Relaxed structures from a DFT study of B substituting for Si at the coincidence interface of tetragonal WSi2(110) with Ti-terminated TiN(111)

They can include metastable forms and reference structures, such as a clean host or a free molecule. Learned potentials proposed many of the starting structures, and made any amorphous part.

A periodic cell (BN27Si47Ti36W24), relaxed in r2SCAN with the first 30 atoms held:
135
Lattice="9.0291 0 0 4.4596 7.8509 0 1.1133 0.648 23.2139" pbc="T T T"
N 1.393 0.815 18.825
N 4.409 0.815 18.827
N 7.416 0.819 18.832
N 2.883 3.438 18.827
N 5.902 3.44 18.822
N 8.902 3.415 18.766
N 4.371 6.05 18.832
N 7.362 6.061 18.766
N 10.405 6.061 18.758
Ti 8.887 5.177 19.726
Ti 10.403 2.574 19.937
Ti 7.372 7.781 19.937
Ti 4.415 2.574 20.029
Ti 7.415 2.587 19.98
Ti 5.908 5.177 19.98
Ti 11.872 5.18 19.973
Ti 10.364 7.771 19.973
Ti 13.375 7.789 20.056
Si 8.938 2.495 22.19
Si 11.162 3.832 22.215
Si 6.611 3.853 22.22
Si 6.58 6.546 22.19
Si 11.195 6.52 22.194
Si 8.841 7.819 22.215
W 6.651 1.257 22.339
W 4.374 5.169 22.339
W 8.888 5.178 22.281
W 2.152 1.257 22.361
Si 4.374 2.55 22.499
Si 13.404 7.806 22.52
Si 6.667 1.262 1.345
Si 6.66 3.881 1.304
Si 11.164 3.878 1.346
Si 4.386 5.181 1.345
Si 8.892 5.18 1.3
Si 8.882 7.799 1.346
Si 2.139 1.25 1.404
W 4.416 2.575 1.379
W 8.915 2.571 1.35
W 6.634 6.489 1.35
W 11.133 6.485 1.381
Si 13.414 7.812 1.41
W 1.031 0.604 3.648
W 5.545 0.605 3.637
Si 7.8 1.924 3.632
Si 5.521 3.218 3.647
Si 10.028 3.22 3.629
W 3.26 4.529 3.637
W 7.773 4.529 3.63
Si 5.521 5.839 3.632
Si 10.025 5.84 3.647
Si 7.748 7.136 3.629
Si 12.26 7.14 3.646
Si 3.293 1.921 3.654
Si 2.151 1.256 5.918
Si 6.656 1.254 5.923
W 4.4 2.565 5.922
W 8.92 2.563 5.909
Si 6.651 3.876 5.903
Si 11.179 3.879 5.926
Si 4.374 5.175 5.923
Si 8.885 5.176 5.899
W 6.63 6.496 5.909
W 11.148 6.493 5.904
Si 8.89 7.811 5.926
Si 13.402 7.805 5.929
Si 10.047 5.852 8.141
W 1.018 0.596 8.21
W 5.547 0.605 8.195
Si 7.785 1.916 8.199
Si 10.04 3.216 8.197
W 3.263 4.53 8.195
W 7.759 4.52 8.153
Si 5.507 5.829 8.199
Si 7.752 7.147 8.197
Si 12.292 7.158 8.232
Si 3.278 1.912 8.267
Si 5.514 3.213 8.252
B 13.438 7.826 10.148
Si 8.916 5.194 10.235
W 8.914 2.562 10.394
W 6.627 6.49 10.394
W 11.123 6.478 10.389
W 4.409 2.57 10.467
Si 6.665 3.883 10.505
Si 11.181 3.898 10.517
Si 8.908 7.802 10.516
Si 6.836 1.122 10.558
Si 1.989 1.162 10.575
Si 4.349 5.394 10.558
Ti 13.396 7.801 12.485
Ti 7.374 2.559 12.736
Ti 5.863 5.155 12.736
Ti 8.871 5.169 12.695
Ti 10.44 2.558 12.754
Ti 11.917 5.176 12.787
Ti 7.377 7.822 12.754
Ti 10.382 7.813 12.787
Ti 4.398 2.565 13.01
N 8.914 1.682 13.871
N 7.385 4.303 13.897
N 10.403 4.306 13.896
N 5.861 6.928 13.871
N 8.878 6.926 13.896
N 11.901 6.932 13.881
N 2.878 1.68 13.968
N 5.926 1.682 13.963
N 4.385 4.33 13.963
Ti 1.392 0.815 15.092
Ti 7.424 0.813 15.104
Ti 8.903 3.446 15.06
Ti 7.39 6.047 15.059
Ti 10.375 6.044 15.073
Ti 4.368 6.061 15.105
Ti 4.4 0.795 15.16
Ti 2.86 3.441 15.16
Ti 5.919 3.45 15.158
N 8.886 5.177 16.321
N 7.414 2.546 16.357
N 10.403 2.544 16.357
N 4.398 2.565 16.402
N 5.871 5.196 16.358
N 11.912 5.198 16.358
N 7.347 7.796 16.357
N 10.399 7.797 16.358
N 13.387 7.796 16.355
Ti 2.903 1.694 17.646
Ti 8.919 1.695 17.595
Ti 7.373 4.296 17.567
Ti 10.422 4.303 17.567
Ti 5.874 6.925 17.595
Ti 8.884 6.944 17.567
Ti 11.883 6.92 17.606
Ti 5.902 1.69 17.657
Ti 4.381 4.304 17.657

A periodic cell (BN27Si47Ti36W24), relaxed in r2SCAN with the first 30 atoms held:
135
Lattice="9.0291 0 0 4.4596 7.8509 0 1.1133 0.648 23.2139" pbc="T T T"
N 1.393 0.815 18.825
N 4.409 0.815 18.827
N 7.416 0.819 18.832
N 2.883 3.438 18.827
N 5.902 3.44 18.822
N 8.902 3.415 18.766
N 4.371 6.05 18.832
N 7.362 6.061 18.766
N 10.405 6.061 18.758
Ti 8.887 5.177 19.726
Ti 10.403 2.574 19.937
Ti 7.372 7.781 19.937
Ti 4.415 2.574 20.029
Ti 7.415 2.587 19.98
Ti 5.908 5.177 19.98
Ti 11.872 5.18 19.973
Ti 10.364 7.771 19.973
Ti 13.375 7.789 20.056
Si 8.938 2.495 22.19
Si 11.162 3.832 22.215
Si 6.611 3.853 22.22
Si 6.58 6.546 22.19
Si 11.195 6.52 22.194
Si 8.841 7.819 22.215
W 6.651 1.257 22.339
W 4.374 5.169 22.339
W 8.888 5.178 22.281
W 2.152 1.257 22.361
Si 4.374 2.55 22.499
Si 13.404 7.806 22.52
Si 6.666 1.26 1.345
Si 6.659 3.88 1.305
Si 11.163 3.876 1.345
Si 4.385 5.179 1.345
Si 8.89 5.178 1.3
Si 8.881 7.798 1.345
Si 2.138 1.249 1.402
W 4.416 2.574 1.378
W 8.914 2.569 1.351
W 6.633 6.488 1.35
W 11.132 6.483 1.381
Si 13.412 7.811 1.41
W 1.03 0.603 3.647
W 5.542 0.603 3.637
Si 3.293 1.921 3.65
Si 7.798 1.923 3.63
Si 5.522 3.218 3.648
Si 10.025 3.219 3.629
W 3.258 4.527 3.637
W 7.772 4.528 3.631
Si 5.52 5.836 3.63
Si 10.019 5.835 3.642
Si 7.747 7.133 3.628
Si 12.254 7.136 3.648
Si 2.155 1.258 5.91
Si 6.651 1.254 5.921
W 4.404 2.568 5.921
W 8.912 2.567 5.909
Si 6.656 3.879 5.909
Si 11.174 3.879 5.924
Si 4.372 5.17 5.921
Si 8.884 5.175 5.918
W 6.63 6.488 5.909
W 11.139 6.488 5.904
Si 8.888 7.806 5.924
Si 13.4 7.804 5.907
Si 12.236 7.126 8.136
W 1.04 0.61 8.154
W 5.538 0.602 8.197
Si 7.789 1.916 8.198
Si 10.043 3.216 8.196
W 3.255 4.525 8.197
W 7.78 4.533 8.208
Si 5.509 5.833 8.197
Si 9.992 5.82 8.233
Si 7.753 7.15 8.196
Si 3.284 1.916 8.255
Si 5.52 3.217 8.258
B 8.858 5.161 10.147
Si 13.369 7.786 10.218
W 8.914 2.594 10.395
W 6.654 6.476 10.396
W 11.133 6.484 10.389
Si 2.097 1.225 10.537
Si 6.693 1.203 10.541
W 4.392 2.56 10.47
Si 6.755 3.936 10.533
Si 11.064 3.963 10.525
Si 4.348 5.231 10.541
Si 8.906 7.67 10.524
Ti 8.886 5.176 12.472
Ti 7.385 2.574 12.745
Ti 10.447 2.574 12.75
Ti 5.881 5.157 12.745
Ti 7.394 7.82 12.749
Ti 13.407 7.808 12.673
Ti 11.912 5.172 12.791
Ti 10.376 7.811 12.791
Ti 4.404 2.569 13.012
N 8.92 1.696 13.888
N 7.407 4.316 13.872
N 10.397 4.314 13.879
N 5.877 6.926 13.889
N 8.881 6.917 13.878
N 11.898 6.93 13.899
N 2.887 1.685 13.97
N 5.929 1.685 13.966
N 4.39 4.331 13.966
Ti 8.908 3.454 15.043
Ti 7.4 6.047 15.042
Ti 1.41 0.825 15.112
Ti 7.415 0.821 15.123
Ti 4.372 6.049 15.123
Ti 10.373 6.043 15.055
Ti 4.407 0.807 15.158
Ti 2.874 3.44 15.159
Ti 5.912 3.446 15.158
N 8.89 5.179 16.312
N 4.402 2.567 16.402
N 7.419 2.553 16.357
N 10.405 2.551 16.357
N 5.88 5.197 16.358
N 11.909 5.199 16.359
N 7.353 7.794 16.357
N 10.398 7.794 16.359
N 13.391 7.799 16.362
Ti 2.905 1.695 17.646
Ti 8.921 1.697 17.6
Ti 7.375 4.297 17.562
Ti 10.422 4.303 17.562
Ti 5.876 6.925 17.6
Ti 8.885 6.944 17.562
Ti 11.884 6.921 17.611
Ti 5.903 1.692 17.66
Ti 4.383 4.304 17.659

A periodic cell (BN27Si47Ti36W24), relaxed in r2SCAN with the first 30 atoms held:
135
Lattice="9.0291 0 0 4.4596 7.8509 0 1.1133 0.648 23.2139" pbc="T T T"
N 1.393 0.815 18.825
N 4.409 0.815 18.827
N 7.416 0.819 18.832
N 2.883 3.438 18.827
N 5.902 3.44 18.822
N 8.902 3.415 18.766
N 4.371 6.05 18.832
N 7.362 6.061 18.766
N 10.405 6.061 18.758
Ti 8.887 5.177 19.726
Ti 10.403 2.574 19.937
Ti 7.372 7.781 19.937
Ti 4.415 2.574 20.029
Ti 7.415 2.587 19.98
Ti 5.908 5.177 19.98
Ti 11.872 5.18 19.973
Ti 10.364 7.771 19.973
Ti 13.375 7.789 20.056
Si 8.938 2.495 22.19
Si 11.162 3.832 22.215
Si 6.611 3.853 22.22
Si 6.58 6.546 22.19
Si 11.195 6.52 22.194
Si 8.841 7.819 22.215
W 6.651 1.257 22.339
W 4.374 5.169 22.339
W 8.888 5.178 22.281
W 2.152 1.257 22.361
Si 4.374 2.55 22.499
Si 13.404 7.806 22.52
Si 6.656 1.268 1.34
W 8.903 2.576 1.341
Si 6.647 3.886 1.298
Si 11.152 3.883 1.339
Si 4.375 5.186 1.34
Si 8.88 5.185 1.296
W 6.621 6.494 1.342
Si 8.869 7.804 1.339
Si 2.129 1.256 1.397
W 4.406 2.581 1.372
W 11.12 6.49 1.373
Si 13.402 7.818 1.403
W 1.01 0.618 3.632
W 5.522 0.615 3.621
Si 3.272 1.934 3.641
Si 7.777 1.937 3.621
Si 5.501 3.231 3.638
Si 10.004 3.232 3.62
W 3.236 4.542 3.622
W 7.751 4.54 3.616
Si 5.498 5.849 3.622
Si 9.997 5.849 3.629
Si 7.726 7.147 3.618
Si 12.236 7.152 3.632
Si 2.124 1.277 5.891
Si 6.623 1.28 5.898
W 4.366 2.594 5.896
W 8.879 2.582 5.897
Si 6.618 3.892 5.902
Si 11.142 3.895 5.911
Si 4.343 5.188 5.906
Si 8.847 5.191 5.889
W 6.596 6.506 5.887
W 11.116 6.503 5.877
Si 8.852 7.829 5.917
Si 13.371 7.824 5.894
W 1.007 0.635 8.132
W 5.469 0.616 8.105
Si 9.993 5.874 8.131
Si 12.188 7.18 8.119
Si 3.238 1.945 8.216
Si 7.723 1.92 8.219
Si 9.988 3.239 8.194
W 7.718 4.54 8.162
W 3.21 4.564 8.176
Si 5.473 5.852 8.178
Si 7.721 7.175 8.185
Si 5.485 3.206 8.272
Si 8.867 5.248 10.24
Si 13.355 7.789 10.16
W 8.852 2.564 10.423
W 6.617 6.509 10.397
W 11.136 6.575 10.397
Si 2.068 1.241 10.52
W 4.256 2.665 10.457
Si 6.618 3.846 10.514
Si 11.1 3.95 10.5
Si 4.332 5.281 10.528
Si 8.962 7.92 10.502
B 7.372 0.867 11.121
Ti 7.399 2.522 12.728
Ti 5.887 5.159 12.75
Ti 8.904 5.163 12.704
Ti 7.404 7.825 12.748
Ti 13.422 7.796 12.689
Ti 10.476 2.572 12.754
Ti 11.931 5.143 12.787
Ti 10.44 7.827 12.768
Ti 4.428 2.55 13.005
N 8.944 1.685 13.907
N 7.404 4.305 13.893
N 10.42 4.301 13.909
N 5.896 6.918 13.899
N 8.898 6.924 13.889
N 11.921 6.918 13.915
N 2.902 1.677 13.972
N 5.953 1.674 13.968
N 4.407 4.318 13.964
Ti 1.429 0.815 15.119
Ti 7.432 0.815 15.137
Ti 8.921 3.441 15.062
Ti 4.39 6.039 15.13
Ti 10.397 6.042 15.071
Ti 7.4 6.051 15.071
Ti 4.42 0.787 15.157
Ti 2.88 3.438 15.156
Ti 5.935 3.447 15.158
N 8.9 5.175 16.321
N 7.426 2.547 16.365
N 10.416 2.546 16.363
N 4.411 2.562 16.403
N 5.885 5.191 16.367
N 11.921 5.191 16.364
N 7.363 7.795 16.366
N 10.408 7.793 16.365
N 13.401 7.793 16.366
Ti 2.91 1.693 17.647
Ti 8.926 1.694 17.605
Ti 7.377 4.292 17.567
Ti 10.428 4.3 17.57
Ti 5.878 6.924 17.604
Ti 8.89 6.945 17.566
Ti 11.888 6.918 17.615
Ti 5.906 1.69 17.661
Ti 4.388 4.302 17.66

A periodic cell (BN27Si47Ti36W24), relaxed in r2SCAN with the first 30 atoms held:
135
Lattice="9.0291 0 0 4.4596 7.8509 0 1.1133 0.648 23.2139" pbc="T T T"
N 1.393 0.815 18.825
N 4.409 0.815 18.827
N 7.416 0.819 18.832
N 2.883 3.438 18.827
N 5.902 3.44 18.822
N 8.902 3.415 18.766
N 4.371 6.05 18.832
N 7.362 6.061 18.766
N 10.405 6.061 18.758
Ti 8.887 5.177 19.726
Ti 10.403 2.574 19.937
Ti 7.372 7.781 19.937
Ti 4.415 2.574 20.029
Ti 7.415 2.587 19.98
Ti 5.908 5.177 19.98
Ti 11.872 5.18 19.973
Ti 10.364 7.771 19.973
Ti 13.375 7.789 20.056
Si 8.938 2.495 22.19
Si 11.162 3.832 22.215
Si 6.611 3.853 22.22
Si 6.58 6.546 22.19
Si 11.195 6.52 22.194
Si 8.841 7.819 22.215
W 6.651 1.257 22.339
W 4.374 5.169 22.339
W 8.888 5.178 22.281
W 2.152 1.257 22.361
Si 4.374 2.55 22.499
Si 13.404 7.806 22.52
Si 6.672 1.265 1.34
W 8.92 2.573 1.345
Si 6.664 3.884 1.3
Si 11.169 3.881 1.341
Si 4.391 5.184 1.34
Si 8.896 5.183 1.294
W 6.639 6.493 1.345
Si 8.886 7.803 1.341
Si 2.146 1.254 1.399
W 4.422 2.579 1.373
W 11.137 6.487 1.376
Si 13.42 7.816 1.404
W 1.043 0.612 3.639
W 5.555 0.611 3.627
Si 3.304 1.929 3.643
Si 7.811 1.932 3.623
Si 5.532 3.225 3.641
Si 10.038 3.226 3.622
W 3.271 4.536 3.627
W 7.783 4.535 3.617
Si 5.533 5.845 3.623
Si 10.03 5.843 3.628
Si 7.759 7.143 3.622
Si 12.27 7.147 3.632
Si 2.174 1.27 5.907
Si 6.67 1.268 5.905
W 4.416 2.575 5.913
W 8.929 2.582 5.896
Si 6.67 3.887 5.892
Si 11.191 3.883 5.918
Si 4.393 5.18 5.905
Si 8.899 5.184 5.888
W 6.651 6.496 5.896
W 11.156 6.498 5.875
Si 8.899 7.821 5.918
Si 13.426 7.819 5.903
W 1.05 0.615 8.119
Si 10.045 5.851 8.128
Si 12.26 7.14 8.085
W 5.575 0.605 8.178
Si 7.816 1.928 8.19
Si 5.542 3.23 8.213
Si 10.079 3.206 8.212
W 7.784 4.535 8.157
W 3.276 4.555 8.178
Si 5.533 5.85 8.19
Si 7.762 7.186 8.211
Si 3.298 1.924 8.313
Si 8.936 5.206 10.243
Si 13.35 7.776 10.153
W 8.966 2.537 10.422
W 4.528 2.64 10.433
W 11.143 6.49 10.379
W 6.63 6.551 10.422
Si 6.729 1.203 10.535
Si 6.708 3.909 10.502
Si 11.218 3.853 10.512
Si 4.366 5.264 10.535
Si 8.886 7.858 10.512
B 1.453 0.85 11.044
Ti 10.431 2.515 12.724
Ti 7.363 2.571 12.745
Ti 5.868 5.141 12.745
Ti 8.867 5.166 12.701
Ti 7.335 7.835 12.725
Ti 13.394 7.801 12.681
Ti 11.908 5.171 12.793
Ti 10.372 7.808 12.794
Ti 4.384 2.557 12.996
N 8.903 1.684 13.903
N 7.382 4.301 13.905
N 10.399 4.298 13.888
N 5.857 6.917 13.904
N 8.868 6.927 13.888
N 11.887 6.924 13.908
N 2.87 1.675 13.96
N 5.913 1.68 13.964
N 4.377 4.32 13.963
Ti 1.398 0.819 15.117
Ti 7.401 0.811 15.127
Ti 8.901 3.439 15.061
Ti 4.355 6.042 15.128
Ti 7.383 6.048 15.061
Ti 10.376 6.044 15.083
Ti 4.395 0.791 15.154
Ti 2.854 3.438 15.154
Ti 5.907 3.443 15.153
N 8.882 5.174 16.321
N 7.409 2.548 16.362
N 10.401 2.545 16.362
N 4.393 2.562 16.401
N 5.87 5.191 16.362
N 11.906 5.191 16.365
N 7.346 7.794 16.362
N 10.39 7.796 16.365
N 13.382 7.793 16.366
Ti 2.903 1.694 17.648
Ti 8.917 1.695 17.604
Ti 7.372 4.295 17.569
Ti 10.42 4.3 17.564
Ti 5.873 6.923 17.604
Ti 8.882 6.944 17.565
Ti 11.881 6.92 17.615
Ti 5.899 1.69 17.659
Ti 4.379 4.302 17.658

A periodic cell (BN27Si47Ti36W24), relaxed in r2SCAN with the first 30 atoms held:
135
Lattice="9.0291 0 0 4.4596 7.8509 0 1.1133 0.648 23.2139" pbc="T T T"
N 1.393 0.815 18.825
N 4.409 0.815 18.827
N 7.416 0.819 18.832
N 2.883 3.438 18.827
N 5.902 3.44 18.822
N 8.902 3.415 18.766
N 4.371 6.05 18.832
N 7.362 6.061 18.766
N 10.405 6.061 18.758
Ti 8.887 5.177 19.726
Ti 10.403 2.574 19.937
Ti 7.372 7.781 19.937
Ti 4.415 2.574 20.029
Ti 7.415 2.587 19.98
Ti 5.908 5.177 19.98
Ti 11.872 5.18 19.973
Ti 10.364 7.771 19.973
Ti 13.375 7.789 20.056
Si 8.938 2.495 22.19
Si 11.162 3.832 22.215
Si 6.611 3.853 22.22
Si 6.58 6.546 22.19
Si 11.195 6.52 22.194
Si 8.841 7.819 22.215
W 6.651 1.257 22.339
W 4.374 5.169 22.339
W 8.888 5.178 22.281
W 2.152 1.257 22.361
Si 4.374 2.55 22.499
Si 13.404 7.806 22.52
Si 6.669 1.262 1.344
W 8.916 2.571 1.347
Si 6.661 3.882 1.303
Si 11.165 3.879 1.344
Si 4.387 5.183 1.344
Si 8.894 5.181 1.3
W 6.635 6.489 1.347
Si 8.883 7.8 1.344
Si 2.139 1.25 1.404
W 4.418 2.576 1.375
W 11.135 6.486 1.38
Si 13.414 7.812 1.41
W 1.031 0.605 3.645
W 5.548 0.605 3.631
Si 3.295 1.923 3.644
Si 7.803 1.924 3.631
Si 5.527 3.222 3.64
Si 10.03 3.221 3.625
W 3.261 4.533 3.632
W 7.777 4.532 3.623
Si 5.522 5.843 3.631
Si 10.028 5.842 3.647
Si 7.751 7.138 3.625
Si 12.264 7.143 3.652
Si 2.155 1.26 5.893
Si 6.664 1.257 5.917
W 4.407 2.57 5.905
W 8.92 2.57 5.897
Si 6.655 3.879 5.897
Si 11.184 3.884 5.917
Si 4.38 5.181 5.917
Si 8.89 5.18 5.896
W 6.636 6.495 5.897
W 11.164 6.503 5.923
Si 8.896 7.815 5.917
Si 13.382 7.794 5.974
W 1.074 0.63 8.131
W 7.751 4.517 8.145
Si 10.066 5.864 8.125
W 5.569 0.595 8.181
Si 3.286 1.918 8.229
Si 7.802 1.857 8.177
Si 5.519 3.217 8.223
Si 10.041 3.231 8.179
W 3.264 4.556 8.181
Si 5.463 5.875 8.177
B 12.093 7.043 8.159
Si 7.765 7.143 8.179
Si 13.29 7.74 10.042
Si 8.912 5.193 10.215
W 11.132 6.484 10.347
W 4.398 2.565 10.448
W 8.912 2.57 10.384
W 6.632 6.487 10.384
Si 2.053 1.2 10.537
Si 6.712 1.19 10.545
Si 6.672 3.889 10.492
Si 11.155 3.908 10.504
Si 4.346 5.255 10.544
Si 8.903 7.777 10.503
Ti 13.399 7.804 12.602
Ti 7.378 2.564 12.738
Ti 10.438 2.559 12.747
Ti 5.869 5.156 12.737
Ti 8.871 5.168 12.687
Ti 7.377 7.82 12.746
Ti 11.91 5.174 12.783
Ti 10.376 7.809 12.784
Ti 4.397 2.565 13.001
N 8.914 1.686 13.882
N 7.384 4.303 13.898
N 10.402 4.304 13.895
N 5.865 6.926 13.882
N 8.875 6.926 13.895
N 11.897 6.929 13.89
N 2.879 1.68 13.964
N 5.924 1.68 13.958
N 4.383 4.329 13.957
Ti 1.399 0.819 15.103
Ti 7.417 0.815 15.112
Ti 8.903 3.441 15.06
Ti 7.385 6.05 15.06
Ti 10.379 6.046 15.074
Ti 4.366 6.053 15.113
Ti 4.401 0.796 15.155
Ti 2.862 3.441 15.155
Ti 5.914 3.447 15.155
N 8.886 5.177 16.32
N 7.413 2.547 16.359
N 10.404 2.546 16.358
N 4.398 2.565 16.401
N 5.872 5.195 16.359
N 11.91 5.196 16.36
N 7.348 7.796 16.359
N 10.397 7.797 16.36
N 13.387 7.796 16.358
Ti 2.904 1.695 17.646
Ti 8.919 1.695 17.599
Ti 7.373 4.296 17.566
Ti 10.422 4.302 17.566
Ti 5.873 6.925 17.599
Ti 8.883 6.944 17.567
Ti 11.883 6.921 17.61
Ti 5.902 1.69 17.658
Ti 4.381 4.304 17.658

A periodic cell (BN27Si47Ti36W24), relaxed in r2SCAN with the first 30 atoms held:
135
Lattice="9.0291 0 0 4.4596 7.8509 0 1.1133 0.648 23.2139" pbc="T T T"
N 1.393 0.815 18.825
N 4.409 0.815 18.827
N 7.416 0.819 18.832
N 2.883 3.438 18.827
N 5.902 3.44 18.822
N 8.902 3.415 18.766
N 4.371 6.05 18.832
N 7.362 6.061 18.766
N 10.405 6.061 18.758
Ti 8.887 5.177 19.726
Ti 10.403 2.574 19.937
Ti 7.372 7.781 19.937
Ti 4.415 2.574 20.029
Ti 7.415 2.587 19.98
Ti 5.908 5.177 19.98
Ti 11.872 5.18 19.973
Ti 10.364 7.771 19.973
Ti 13.375 7.789 20.056
Si 8.938 2.495 22.19
Si 11.162 3.832 22.215
Si 6.611 3.853 22.22
Si 6.58 6.546 22.19
Si 11.195 6.52 22.194
Si 8.841 7.819 22.215
W 6.651 1.257 22.339
W 4.374 5.169 22.339
W 8.888 5.178 22.281
W 2.152 1.257 22.361
Si 4.374 2.55 22.499
Si 13.404 7.806 22.52
Si 6.666 1.261 1.343
W 8.913 2.569 1.346
Si 6.66 3.881 1.307
Si 11.162 3.877 1.345
Si 4.384 5.181 1.343
Si 8.891 5.179 1.3
W 6.632 6.489 1.346
Si 8.88 7.798 1.345
Si 2.138 1.249 1.4
W 4.415 2.575 1.375
W 11.131 6.484 1.379
Si 13.411 7.811 1.409
W 1.028 0.604 3.641
W 5.543 0.602 3.631
Si 3.29 1.921 3.645
Si 7.797 1.925 3.627
Si 5.521 3.219 3.64
Si 10.024 3.222 3.628
W 3.256 4.53 3.631
W 7.773 4.53 3.626
Si 5.519 5.838 3.627
Si 10.017 5.836 3.649
Si 7.748 7.132 3.628
Si 12.253 7.137 3.65
Si 2.154 1.26 5.905
Si 6.648 1.254 5.914
W 4.4 2.567 5.904
W 8.914 2.565 5.897
Si 6.654 3.879 5.885
Si 11.169 3.881 5.919
Si 4.368 5.171 5.914
W 6.627 6.493 5.897
W 11.126 6.482 5.92
Si 8.885 7.805 5.919
Si 13.398 7.805 5.904
Si 8.906 5.19 5.963
W 1.052 0.62 8.144
W 7.732 4.507 8.133
Si 12.219 7.119 8.119
W 5.54 0.582 8.181
Si 3.283 1.919 8.227
Si 7.791 1.906 8.179
Si 5.516 3.218 8.222
Si 10.03 3.285 8.177
W 3.236 4.541 8.181
Si 5.499 5.844 8.179
B 10.185 5.936 8.173
Si 7.804 7.109 8.177
Si 8.991 5.242 10.068
Si 13.377 7.795 10.195
W 11.139 6.492 10.346
W 4.407 2.574 10.449
W 8.918 2.585 10.384
W 6.646 6.488 10.384
Si 2.099 1.229 10.52
Si 6.713 1.202 10.53
Si 6.708 3.911 10.502
Si 11.156 3.92 10.517
Si 4.354 5.256 10.53
Si 8.912 7.777 10.517
Ti 8.877 5.172 12.624
Ti 7.386 2.571 12.738
Ti 10.446 2.569 12.747
Ti 5.878 5.16 12.737
Ti 7.388 7.822 12.747
Ti 13.405 7.806 12.663
Ti 11.916 5.175 12.784
Ti 10.38 7.812 12.785
Ti 4.404 2.568 13.002
N 8.92 1.694 13.888
N 7.395 4.309 13.886
N 10.404 4.31 13.888
N 5.875 6.926 13.889
N 8.882 6.925 13.888
N 11.899 6.93 13.898
N 2.886 1.684 13.965
N 5.929 1.684 13.959
N 4.389 4.331 13.959
Ti 1.408 0.825 15.109
Ti 7.416 0.82 15.119
Ti 8.908 3.447 15.054
Ti 4.371 6.05 15.12
Ti 10.381 6.047 15.067
Ti 7.393 6.051 15.053
Ti 4.405 0.8 15.155
Ti 2.868 3.442 15.155
Ti 5.917 3.449 15.154
N 8.89 5.179 16.317
N 10.407 2.549 16.359
N 4.401 2.566 16.4
N 7.417 2.551 16.359
N 5.877 5.196 16.359
N 11.912 5.197 16.36
N 7.353 7.796 16.359
N 10.398 7.797 16.36
N 13.39 7.798 16.36
Ti 2.905 1.695 17.646
Ti 8.921 1.696 17.6
Ti 7.374 4.297 17.565
Ti 10.423 4.303 17.565
Ti 5.875 6.926 17.601
Ti 8.885 6.945 17.565
Ti 11.884 6.921 17.611
Ti 5.903 1.691 17.659
Ti 4.383 4.304 17.659

A periodic cell (BN27Si47Ti36W24), relaxed in r2SCAN with the first 30 atoms held:
135
Lattice="9.0291 0 0 4.4596 7.8509 0 1.1133 0.648 23.2139" pbc="T T T"
N 1.393 0.815 18.825
N 4.409 0.815 18.827
N 7.416 0.819 18.832
N 2.883 3.438 18.827
N 5.902 3.44 18.822
N 8.902 3.415 18.766
N 4.371 6.05 18.832
N 7.362 6.061 18.766
N 10.405 6.061 18.758
Ti 8.887 5.177 19.726
Ti 10.403 2.574 19.937
Ti 7.372 7.781 19.937
Ti 4.415 2.574 20.029
Ti 7.415 2.587 19.98
Ti 5.908 5.177 19.98
Ti 11.872 5.18 19.973
Ti 10.364 7.771 19.973
Ti 13.375 7.789 20.056
Si 8.938 2.495 22.19
Si 11.162 3.832 22.215
Si 6.611 3.853 22.22
Si 6.58 6.546 22.19
Si 11.195 6.52 22.194
Si 8.841 7.819 22.215
W 6.651 1.257 22.339
W 4.374 5.169 22.339
W 8.888 5.178 22.281
W 2.152 1.257 22.361
Si 4.374 2.55 22.499
Si 13.404 7.806 22.52
Si 6.666 1.261 1.34
W 8.913 2.569 1.346
Si 6.658 3.879 1.301
Si 11.163 3.876 1.342
Si 4.385 5.18 1.34
Si 8.89 5.178 1.295
W 6.632 6.488 1.346
Si 8.88 7.798 1.342
Si 2.139 1.249 1.399
W 4.415 2.575 1.375
W 11.131 6.483 1.376
Si 13.413 7.812 1.404
W 1.029 0.604 3.638
W 5.541 0.603 3.628
Si 3.293 1.921 3.647
Si 7.796 1.923 3.625
Si 5.52 3.217 3.641
Si 10.024 3.218 3.621
W 3.257 4.527 3.629
W 7.769 4.526 3.623
Si 5.519 5.836 3.625
Si 10.017 5.835 3.63
Si 7.745 7.133 3.621
Si 12.258 7.139 3.631
Si 2.152 1.257 5.901
Si 6.652 1.259 5.917
W 4.403 2.567 5.916
W 8.915 2.56 5.899
Si 6.648 3.874 5.906
Si 11.174 3.873 5.908
Si 4.377 5.169 5.917
Si 8.874 5.169 5.897
W 6.625 6.494 5.899
W 11.144 6.491 5.877
Si 8.883 7.811 5.908
Si 13.402 7.805 5.897
W 7.764 4.524 8.143
Si 10.043 5.85 8.089
Si 12.258 7.139 8.123
W 1.036 0.608 8.155
W 5.543 0.586 8.178
Si 3.278 1.913 8.221
Si 7.771 1.931 8.209
Si 10.033 3.214 8.19
W 3.244 4.537 8.178
Si 5.513 5.81 8.209
Si 7.746 7.144 8.19
Si 5.521 3.218 8.309
Si 8.975 5.229 10.172
Si 13.374 7.789 10.227
W 4.315 2.515 10.434
W 8.883 2.616 10.416
W 6.658 6.438 10.416
W 11.148 6.493 10.377
Si 2.106 1.23 10.534
Si 6.674 1.248 10.531
Si 11.149 3.91 10.515
Si 4.377 5.193 10.531
Si 8.902 7.77 10.514
B 7.326 4.268 10.905
Ti 7.371 2.606 12.708
Ti 5.902 5.13 12.707
Ti 8.859 5.161 12.693
Ti 13.399 7.804 12.681
Ti 10.438 2.56 12.759
Ti 11.916 5.169 12.794
Ti 7.378 7.819 12.758
Ti 10.374 7.816 12.793
Ti 4.406 2.571 12.995
N 8.911 1.694 13.895
N 7.387 4.304 13.928
N 10.404 4.307 13.898
N 5.87 6.919 13.895
N 8.879 6.926 13.898
N 11.896 6.929 13.904
N 2.888 1.686 13.963
N 5.928 1.685 13.957
N 4.389 4.331 13.957
Ti 1.409 0.825 15.112
Ti 7.415 0.823 15.116
Ti 5.912 3.446 15.148
Ti 8.911 3.436 15.065
Ti 4.373 6.048 15.117
Ti 10.382 6.048 15.076
Ti 7.385 6.059 15.064
Ti 4.399 0.796 15.158
Ti 2.861 3.439 15.159
N 8.889 5.178 16.325
N 7.413 2.549 16.362
N 10.405 2.547 16.365
N 4.401 2.566 16.402
N 5.873 5.194 16.362
N 11.912 5.196 16.362
N 7.35 7.796 16.365
N 10.397 7.798 16.362
N 13.387 7.797 16.361
Ti 2.904 1.695 17.646
Ti 8.921 1.695 17.602
Ti 7.373 4.296 17.566
Ti 10.424 4.303 17.568
Ti 5.875 6.926 17.602
Ti 8.885 6.946 17.569
Ti 11.883 6.921 17.614
Ti 5.902 1.69 17.661
Ti 4.382 4.304 17.661
